Relaxed surfaces of Sc2NiSi3 (Fmmm)

Miller indices refer to the conventional cell with roughly a = 7.4 Å, b = 7.8 Å, c = 13.6 Å. A slab's termination, or an adsorbate's site, needn't be the most stable one. Unless it was free, the lattice is the bulk crystal's, which may come from another functional.

A (111) slab (6 Ni, 12 Sc and 18 Si atoms), relaxed in r2SCAN:
36
Lattice="5.3839 0 0 -2.6094 7.2379 0 0 0 28.1781" pbc="T T F"
Si 1.547 5.586 7.49
Si 0.257 2.064 7.556
Sc 2.744 3.147 7.918
Sc -1.305 6.734 7.905
Si 4.005 0.54 8.236
Ni 0.055 4.153 8.262
Ni 2.55 1.114 9.824
Si -1.33 4.685 9.862
Sc -0.121 2.123 10.384
Sc 1.314 5.751 10.388
Si -1.334 6.824 10.736
Si 2.639 3.098 10.764
Si 5.226 0.135 12.459
Si 1.174 3.655 12.453
Sc 2.534 1.114 12.818
Sc -1.482 4.749 12.802
Ni -0.159 2.152 13.263
Si 1.177 5.79 13.311
Si 3.876 2.685 14.867
Ni -0.171 6.322 14.915
Sc 5.129 0.122 15.36
Sc 1.152 3.725 15.377
Si 2.437 1.101 15.719
Si -1.504 4.819 15.725
Si 1.003 1.65 17.442
Si 2.414 5.377 17.414
Sc 3.739 2.724 17.79
Sc -0.209 6.351 17.794
Si 1 3.789 18.316
Ni 5.114 0.122 18.354
Si 3.658 0.696 19.942
Ni -0.386 4.322 19.917
Sc 0.975 1.741 20.273
Sc 2.31 5.327 20.26
Si -0.587 6.411 20.622
Si 3.507 2.889 20.689

A (102) slab (10 Ni, 20 Sc and 30 Si atoms), relaxed in r2SCAN:
60
Lattice="7.7299 0 0 3.8649 10.0669 0 0 0 25.8288" pbc="T T F"
Si 2.006 2.288 7.505
Si 5.723 2.288 7.505
Si 7.73 7.346 7.485
Sc 3.865 0.323 7.994
Sc 7.73 0.37 7.981
Sc 5.972 5.278 8.001
Sc 9.488 5.278 8.001
Ni 3.865 6.913 8.248
Si 5.711 8.2 8.169
Si 9.749 8.2 8.169
Ni 3.865 3.249 8.25
Si 7.73 3.163 8.297
Si 3.865 4.916 9.707
Ni 7.73 4.701 9.943
Si 5.751 9.711 9.99
Si 9.708 9.711 9.99
Sc 1.985 2.57 10.372
Sc 5.745 2.57 10.372
Sc 7.73 7.62 10.426
Sc 3.865 7.663 10.594
Ni 7.73 0.399 10.774
Si 3.865 0.414 10.909
Si 5.864 5.358 10.872
Si 9.595 5.358 10.872
Ni 3.865 1.932 12.441
Si 7.73 1.87 12.371
Si 5.87 6.966 12.535
Si 9.59 6.966 12.535
Sc 3.865 4.827 12.865
Sc 5.766 9.816 12.914
Sc 9.694 9.816 12.914
Sc 7.73 4.739 12.964
Si 2.005 2.599 13.293
Si 5.725 2.599 13.293
Ni 7.73 7.633 13.388
Si 3.865 7.696 13.458
Si 7.73 9.152 14.92
Si 1.999 4.208 14.956
Si 5.731 4.208 14.956
Ni 3.865 9.167 15.055
Sc 7.73 1.903 15.235
Sc 3.865 1.946 15.402
Sc 5.85 6.996 15.457
Sc 9.61 6.996 15.457
Si 5.751 9.922 15.839
Si 9.708 9.922 15.839
Ni 3.865 4.865 15.886
Si 7.73 4.649 16.121
Si 3.865 6.402 17.531
Ni 7.73 2.653 17.581
Ni 7.73 6.316 17.578
Si 1.846 1.366 17.66
Si 5.884 1.366 17.66
Sc 2.107 4.288 17.828
Sc 5.623 4.288 17.828
Sc 3.865 9.196 17.848
Sc 7.73 9.243 17.834
Si 3.865 2.22 18.344
Si 5.871 7.278 18.323
Si 9.588 7.278 18.323

A (110) slab (8 Ni, 16 Sc and 24 Si atoms), relaxed in r2SCAN:
48
Lattice="5.3839 0 0 0 13.4384 0 0 0 25.7154" pbc="T T F"
Si 4.36 1.146 7.637
Si 4.36 12.292 7.637
Sc 1.548 0 7.679
Ni 2.83 2.225 8.848
Si 2.967 4.433 8.847
Si 2.967 9.006 8.847
Ni 2.83 11.214 8.848
Sc 0.098 3.302 8.883
Sc 0.098 10.136 8.883
Si 1.372 5.555 10.092
Sc 4.044 6.719 10.104
Si 1.372 7.883 10.092
Si 1.454 1.156 10.174
Si 1.454 12.282 10.174
Sc 4.08 0 10.291
Ni 5.37 4.491 11.439
Ni 5.37 8.947 11.439
Sc 2.666 3.337 11.532
Sc 2.666 10.101 11.532
Si 0.008 2.305 11.55
Si 0.008 11.133 11.55
Si 4.042 5.565 12.779
Sc 1.318 6.719 12.837
Si 4.042 7.873 12.779
Sc 1.291 0 12.878
Si 3.951 1.154 12.936
Si 3.951 12.285 12.936
Sc 5.327 3.382 14.184
Si 2.601 4.414 14.165
Si 2.601 9.024 14.165
Sc 5.327 10.057 14.184
Ni 2.623 2.228 14.276
Ni 2.623 11.211 14.276
Sc 3.914 6.719 15.424
Si 1.156 5.563 15.541
Si 1.156 7.876 15.541
Sc 3.949 0 15.611
Si 1.237 1.164 15.623
Si 1.237 12.275 15.623
Sc 2.512 3.417 16.833
Sc 2.512 10.022 16.833
Si 5.026 2.286 16.868
Ni 5.163 4.495 16.867
Ni 5.163 8.944 16.867
Si 5.026 11.152 16.868
Sc 1.062 6.719 18.036
Si 3.633 5.573 18.079
Si 3.633 7.865 18.079

A (113) slab (6 Ni, 12 Sc and 18 Si atoms), relaxed in r2SCAN:
36
Lattice="5.3839 0 0 -2.4443 10.5027 0 0 0 25.1377" pbc="T T F"
Si 2.006 9.8 7.718
Si 0.703 0.903 7.871
Sc 3.002 2.176 8.381
Sc 1.291 7.406 8.534
Si -1.439 8.222 8.829
Si 1.483 4.575 8.947
Ni 0.02 10.03 8.914
Ni 0.178 2.749 9.13
Sc 4.056 5.348 9.97
Sc 5.22 0.007 10.299
Si 2.597 0.759 10.773
Si 4.126 2.52 10.803
Si 1.357 5.967 10.862
Si 2.856 7.769 10.909
Sc 0.118 8.527 11.642
Sc 1.332 3.247 11.711
Si 3.986 4.065 12.51
Ni -0.043 5.791 12.516
Si 1.233 0.396 12.628
Ni 2.818 9.173 12.622
Sc 3.887 1.214 13.426
Sc 2.656 6.437 13.496
Si -0.081 7.195 14.228
Si 1.093 1.941 14.335
Si 1.417 8.997 14.276
Si 2.621 3.702 14.365
Sc -0.001 4.454 14.838
Sc -1.281 9.616 15.167
Ni -0.343 1.712 16.008
Ni 2.755 4.934 16.224
Si 1.291 10.389 16.191
Si -1.17 6.742 16.309
Sc 1.484 7.558 16.604
Sc 2.216 2.285 16.756
Si 4.515 3.559 17.267
Si 0.769 5.164 17.419
